Relaxed structures: Fm-3m Th(100) on Pm-3m ThTe(110)

10 cells of Th(100) on 6 of ThTe(110), with [021] along [1-10]; the film is strained by +2.9% and −3.0% in the plane and +0.6% along its normal. The learned potential PET-MAD placed the film on the substrate, for up to three pairs of terminations. DFT then relaxed up to 6 Å on each side of the interface, with the rest of the substrate held and the rest of the film rigid, and the same atoms of each slab alone.

The interface (Te30Th80), relaxed in r2SCAN+rVV10:
110
Lattice="0 10.895 0 -11.5559 0 0 0 0 38.4" pbc="T T F"
Te -9.64 2.73 7.522
Te -5.788 2.73 7.522
Te -1.936 2.73 7.522
Te -9.64 8.178 7.522
Te -5.788 8.178 7.522
Te -1.936 8.178 7.522
Th -7.718 0.008 7.86
Th -3.866 0.008 7.86
Th -0.014 0.008 7.86
Th -7.718 5.456 7.86
Th -3.866 5.456 7.86
Th -0.014 5.456 7.86
Th -7.709 2.727 10.339
Th -3.857 2.727 10.339
Th -0.005 2.727 10.339
Th -7.709 8.175 10.339
Th -3.857 8.175 10.339
Th -0.005 8.175 10.339
Te -9.636 0.001 10.396
Te -5.784 0.001 10.396
Te -1.932 0.001 10.396
Te -9.636 5.449 10.396
Te -5.784 5.449 10.396
Te -1.932 5.449 10.396
Th -7.704 0 13.075
Th -3.852 0 13.075
Th 0 0 13.075
Te -9.63 2.724 13.075
Te -5.778 2.724 13.075
Te -1.926 2.724 13.075
Th -7.704 5.448 13.075
Th -3.852 5.448 13.075
Th 0 5.448 13.075
Te -9.63 8.171 13.075
Te -5.778 8.171 13.075
Te -1.926 8.171 13.075
Te -9.65 0.014 15.738
Te -9.611 5.434 15.738
Te -1.939 0.004 15.756
Th -3.851 2.726 15.828
Te -5.767 5.446 15.756
Te -1.909 5.451 15.754
Th -7.688 8.171 15.798
Th -3.854 8.172 15.828
Th -0.016 8.175 15.796
Te -5.797 10.891 15.755
Th -11.539 2.738 15.857
Th -7.724 2.71 15.854
Te -9.628 8.168 18.32
Th -3.971 0.067 18.511
Te -5.796 2.734 18.516
Te -1.911 2.713 18.527
Th -3.74 5.389 18.514
Th -11.479 5.535 18.543
Th -7.655 5.452 18.508
Te -5.751 8.12 18.49
Te -1.958 8.227 18.475
Th -7.79 10.816 18.549
Th -0.041 10.875 18.509
Te -9.634 2.726 18.746
Th -7.189 1.823 21.387
Th -3.879 2.771 21.372
Th -0.556 3.696 21.404
Th -5.306 6.013 21.436
Th -1.699 6.949 21.445
Th -9.634 8.229 21.446
Th -6.016 9.47 21.445
Th -2.413 10.441 21.424
Th -10.542 0.676 21.583
Th -8.754 4.846 21.561
Th -3.862 8.216 23.92
Th -4.988 0.633 24.02
Th -1.538 1.68 24.005
Th -9.644 2.765 24.045
Th -6.202 3.853 24.002
Th -2.74 4.898 24.028
Th -10.809 6.009 24.025
Th -7.315 7.163 24.017
Th -0.419 9.264 24.022
Th -8.47 10.422 24.031
Th -10.799 0.587 26.477
Th -7.332 1.676 26.477
Th -3.866 2.766 26.477
Th -0.399 3.855 26.477
Th -8.488 4.945 26.477
Th -5.021 6.034 26.477
Th -1.555 7.124 26.477
Th -9.644 8.213 26.477
Th -6.177 9.303 26.477
Th -2.71 10.392 26.477
Th -5.02 0.591 28.823
Th -1.553 1.68 28.823
Th -9.643 2.77 28.823
Th -6.176 3.859 28.823
Th -2.709 4.949 28.823
Th -10.798 6.038 28.823
Th -7.331 7.128 28.823
Th -3.865 8.217 28.823
Th -0.398 9.307 28.823
Th -8.487 10.396 28.823
Th -10.796 0.596 31.141
Th -7.33 1.685 31.141
Th -3.863 2.775 31.141
Th -0.396 3.864 31.141
Th -8.485 4.954 31.141
Th -5.018 6.043 31.141
Th -1.552 7.133 31.141
Th -9.641 8.222 31.141
Th -6.174 9.312 31.141
Th -2.707 10.401 31.141

The strained slab of Fm-3m Th(100) alone (Th50), relaxed in r2SCAN+rVV10:
50
Lattice="0 10.895 0 -11.5559 0 0 0 0 22.4" pbc="T T F"
Th -10.775 0.572 6.301
Th -7.308 1.661 6.301
Th -3.841 2.751 6.301
Th -0.374 3.84 6.301
Th -8.463 4.93 6.301
Th -4.997 6.019 6.301
Th -1.53 7.109 6.301
Th -9.619 8.198 6.301
Th -6.152 9.288 6.301
Th -2.686 10.377 6.301
Th -4.997 0.572 8.736
Th -1.53 1.662 8.736
Th -9.619 2.751 8.736
Th -6.153 3.841 8.736
Th -2.686 4.93 8.736
Th -10.775 6.02 8.736
Th -7.308 7.109 8.736
Th -3.841 8.199 8.736
Th -0.375 9.288 8.736
Th -8.464 10.378 8.736
Th -10.776 0.571 11.207
Th -7.309 1.661 11.207
Th -3.842 2.75 11.207
Th -0.376 3.84 11.207
Th -8.465 4.929 11.207
Th -4.998 6.019 11.207
Th -1.531 7.108 11.207
Th -9.62 8.198 11.207
Th -6.153 9.287 11.207
Th -2.687 10.377 11.207
Th -4.997 0.575 13.552
Th -1.53 1.665 13.552
Th -9.619 2.754 13.552
Th -6.152 3.844 13.552
Th -2.686 4.933 13.552
Th -10.775 6.023 13.552
Th -7.308 7.112 13.552
Th -3.841 8.202 13.552
Th -0.374 9.291 13.552
Th -8.463 10.381 13.552
Th -10.773 0.58 15.87
Th -7.306 1.67 15.87
Th -3.839 2.759 15.87
Th -0.373 3.849 15.87
Th -8.462 4.938 15.87
Th -4.995 6.028 15.87
Th -1.528 7.117 15.87
Th -9.617 8.207 15.87
Th -6.151 9.296 15.87
Th -2.684 10.386 15.87
